Relaxed structures from a DFT study of a free-standing (001) film of 4 cation layers cut from polar orthorhombic (Pca21) HfO2; polar axis c, with 2 × (O replaced by 2 F) on each face per 26 Å² cell, faces named by its polarization as cut

They can include metastable forms, forms that only their symmetry keeps from distorting, and reference structures, such as a clean host or a free molecule. Many lattices were held, and may come from another functional. Learned potentials proposed many of the starting structures, and made any amorphous part.

A film (8 F, 8 Hf and 12 O atoms), relaxed in r2SCAN+rVV10:
28
Lattice="5.0147 0 0 0 5.2247 0 0 0 24.4" pbc="T T F"
F 2.283 0.676 6.997
F 2.75 3.289 6.997
F 4.858 0.233 7.531
F 0.176 2.846 7.531
Hf 3.567 1.757 8.23
Hf 1.467 4.37 8.23
O 2.776 0.175 9.359
O 2.258 2.787 9.358
O 4.712 1.683 9.934
O 0.323 4.296 9.934
Hf 3.964 0.056 11.04
Hf 1.07 2.669 11.04
O 2.499 1.415 11.967
O 2.535 4.028 11.966
O 0.028 1.265 12.433
O 5.006 3.877 12.434
Hf 1.456 0.012 13.36
Hf 3.578 2.624 13.36
O 2.829 0.998 14.467
O 2.204 3.61 14.466
O 4.766 2.506 15.041
O 0.269 5.118 15.042
Hf 3.974 0.924 16.17
Hf 1.059 3.536 16.17
F 2.684 2.448 16.869
F 2.35 5.06 16.869
F 0.243 2.005 17.403
F 4.791 4.618 17.403
